Relaxed structures: I4/mmm Sr2TiO4(001) on Cmc21 ZrGeTe4(010)

3 cells of Sr2TiO4(001) on 1 of ZrGeTe4(010), with [010] along [100]; the film is strained by +2.9% and −4.8% in the plane and +0.8% along its normal. The learned potential PET-MAD placed the film on the substrate, for up to three pairs of terminations. DFT then relaxed up to 6 Å on each side of the interface, with the rest of the substrate held and the rest of the film rigid, and the same atoms of each slab alone.

The interface (6 Ge, 36 O, 18 Sr, 24 Te, 9 Ti and 6 Zr atoms), relaxed in r2SCAN+rVV10:
99
Lattice="3.9951 0 0 0 11.0912 0 0 0 56" pbc="T T F"
Te 0.006 10.726 6.679
Te 0.002 2.08 7.917
Te 1.993 8.044 8.274
Zr 1.999 0.023 8.8
Te 1.996 4.697 9.919
Ge 3.994 7.691 10.035
Ge 1.997 2.131 10.719
Te 0.003 10.258 10.838
Zr 0 5.552 11.945
Te 0 2.52 12.463
Te 1.998 7.613 12.795
Te 1.998 5.219 14.129
Te 1.998 10.764 14.721
Te 1.998 2.068 16.055
Te 0 8.065 16.387
Zr 0 0.006 16.905
Te 0 4.695 18.039
Ge 1.998 7.665 18.137
Ge 0 2.119 18.84
Te 1.998 10.241 18.939
Zr 1.998 5.552 20.072
Te 1.998 2.52 20.591
Te 0 7.613 20.923
Te 0 5.219 22.256
Te 0 10.764 22.849
Te 0 2.068 24.182
Te 1.998 8.065 24.515
Zr 1.997 11.085 25.03
Te 1.996 4.641 26.148
Ge 0 7.654 26.259
Ge 1.995 2.084 26.991
Te 3.995 10.223 27.058
Zr 3.993 5.539 28.162
Te 3.992 2.479 28.76
Te 1.996 7.607 28.997
Te 1.996 5.161 30.307
O 2.019 3.569 32.664
O 2.034 10.963 32.721
Sr 3.949 1.799 32.788
O 2.028 7.38 32.788
Sr 3.945 9.143 32.817
Sr 3.985 5.477 32.957
O 0.06 11.009 34.65
Ti 1.946 11.008 34.623
O 2.122 1.768 34.676
O 0.057 3.606 34.693
Ti 1.945 3.602 34.749
O 2.095 5.453 34.672
O 0.056 7.32 34.722
Ti 1.957 7.331 34.712
O 2.116 9.169 34.788
Sr 3.976 1.709 36.561
Sr 3.976 5.487 36.583
Sr 3.992 9.19 36.566
O 2.014 3.613 36.693
O 2.019 7.262 36.733
O 2.011 11.049 36.719
O 3.992 1.757 39.036
O 3.992 5.454 39.036
O 3.992 9.151 39.036
Sr 1.994 3.606 39.184
Sr 1.994 7.303 39.184
Sr 1.994 11 39.184
O 1.994 1.758 41.04
Ti 3.992 1.758 41.039
O 3.991 3.606 41.038
O 1.994 5.455 41.04
Ti 3.992 5.455 41.039
O 3.991 7.303 41.038
O 1.994 9.152 41.04
Ti 3.992 9.152 41.039
O 3.991 11 41.038
Sr 1.994 3.606 42.895
Sr 1.994 7.303 42.895
Sr 1.994 11.001 42.895
O 3.992 1.758 43.042
O 3.992 5.455 43.042
O 3.992 9.152 43.042
O 1.963 3.614 45.371
O 1.963 7.311 45.371
O 1.963 11.008 45.371
Sr 0.012 1.765 45.513
Sr 0.012 5.462 45.513
Sr 0.012 9.159 45.513
O 1.873 1.765 47.364
Ti 2.038 3.615 47.395
O 3.927 3.614 47.397
O 1.873 5.462 47.364
Ti 2.038 7.312 47.395
O 3.927 7.311 47.397
O 1.873 9.159 47.364
Ti 2.038 11.009 47.395
O 3.927 11.008 47.397
Sr 0.044 1.767 49.206
Sr 0.044 5.464 49.206
Sr 0.044 9.161 49.206
O 1.943 3.613 49.349
O 1.943 7.31 49.349
O 1.943 11.007 49.349

The strained slab of I4/mmm Sr2TiO4(001) alone (36 O, 18 Sr and 9 Ti atoms), relaxed in r2SCAN+rVV10:
63
Lattice="3.9951 0 0 0 11.0912 0 0 0 30.24" pbc="T T F"
O 2.035 3.562 6.814
O 2.035 7.259 6.814
O 2.036 10.957 6.814
Sr 3.946 1.715 6.963
Sr 3.945 5.41 6.963
Sr 3.946 9.106 6.963
O 2.12 1.713 8.797
O 0.061 3.562 8.772
Ti 1.947 3.562 8.773
O 2.12 5.41 8.797
O 0.061 7.259 8.771
Ti 1.946 7.259 8.772
O 2.12 9.107 8.796
O 0.061 10.956 8.77
Ti 1.947 10.956 8.77
Sr 3.979 1.711 10.656
Sr 3.978 5.41 10.657
Sr 3.978 9.108 10.657
O 2.017 3.562 10.794
O 2.018 7.258 10.794
O 2.018 10.955 10.794
O 3.993 1.711 13.119
O 3.993 5.408 13.119
O 3.993 9.105 13.119
Sr 1.995 3.56 13.266
Sr 1.995 7.257 13.266
Sr 1.995 10.954 13.266
O 1.995 1.712 15.122
Ti 3.993 1.712 15.121
O 3.992 3.56 15.121
O 1.995 5.409 15.122
Ti 3.993 5.409 15.121
O 3.992 7.257 15.121
O 1.995 9.106 15.122
Ti 3.993 9.106 15.121
O 3.992 10.954 15.121
Sr 1.995 3.56 16.977
Sr 1.995 7.257 16.977
Sr 1.995 10.954 16.977
O 3.993 1.712 17.125
O 3.993 5.409 17.125
O 3.993 9.106 17.125
O 1.963 3.568 19.454
O 1.963 7.265 19.454
O 1.963 10.962 19.454
Sr 0.013 1.719 19.595
Sr 0.013 5.416 19.595
Sr 0.013 9.114 19.595
O 1.874 1.719 21.446
O 1.874 5.416 21.446
O 1.874 9.113 21.446
Ti 2.039 3.568 21.478
O 3.928 3.568 21.48
Ti 2.039 7.266 21.478
O 3.928 7.265 21.48
Ti 2.039 10.963 21.478
O 3.928 10.962 21.48
Sr 0.045 1.721 23.288
Sr 0.045 5.418 23.288
Sr 0.045 9.115 23.288
O 1.944 3.567 23.432
O 1.944 7.264 23.432
O 1.944 10.961 23.432
